Relaxed structures: I4/mmm In(110) on Cmcm ZrSi(010)

5 cells of In(110) on 4 of ZrSi(010), with [3-3-1] along [001]; the film is strained by +1.5% and +0.8% in the plane and −1.9% along its normal. The learned potential PET-MAD placed the film on the substrate, for up to three pairs of terminations. DFT then relaxed up to 6 Å on each side of the interface, with the rest of the substrate held and the rest of the film rigid, and the same atoms of each slab alone.

The slab of Cmcm ZrSi(010) alone (24 Si and 24 Zr atoms), relaxed in r2SCAN+rVV10:
48
Lattice="7.5011 0 0 0 7.5257 0 0 0 26.88" pbc="T T F"
Si 0.936 3.761 6.865
Si 4.686 3.761 6.865
Si 0.936 7.524 6.865
Si 4.686 7.524 6.865
Zr 2.811 1.88 7.377
Zr 6.562 1.88 7.377
Zr 2.811 5.642 7.377
Zr 6.562 5.642 7.377
Zr 0.937 0 9.562
Zr 4.688 0 9.562
Zr 0.937 3.762 9.562
Zr 4.688 3.762 9.562
Si 2.812 1.882 10.164
Si 6.563 1.882 10.164
Si 2.812 5.645 10.164
Si 6.563 5.645 10.164
Si 0.938 1.881 11.725
Si 4.688 1.881 11.725
Si 0.938 5.644 11.725
Si 4.688 5.644 11.725
Zr 2.813 0 12.397
Zr 6.564 0 12.397
Zr 2.813 3.763 12.397
Zr 6.564 3.763 12.397
Zr 0.938 1.881 14.475
Zr 4.688 1.881 14.475
Zr 0.938 5.644 14.475
Zr 4.688 5.644 14.475
Si 2.813 0 15.147
Si 6.564 0 15.147
Si 2.813 3.763 15.147
Si 6.564 3.763 15.147
Si 0.938 0 16.735
Si 4.688 0 16.735
Si 0.938 3.763 16.735
Si 4.688 3.763 16.735
Zr 2.813 1.882 17.33
Zr 6.564 1.882 17.33
Zr 2.813 5.644 17.33
Zr 6.564 5.644 17.33
Zr 0.938 0.001 19.531
Zr 4.688 0.001 19.531
Zr 0.938 3.764 19.531
Zr 4.688 3.764 19.531
Si 2.813 1.883 20.042
Si 6.564 1.883 20.042
Si 2.813 5.646 20.042
Si 6.564 5.646 20.042
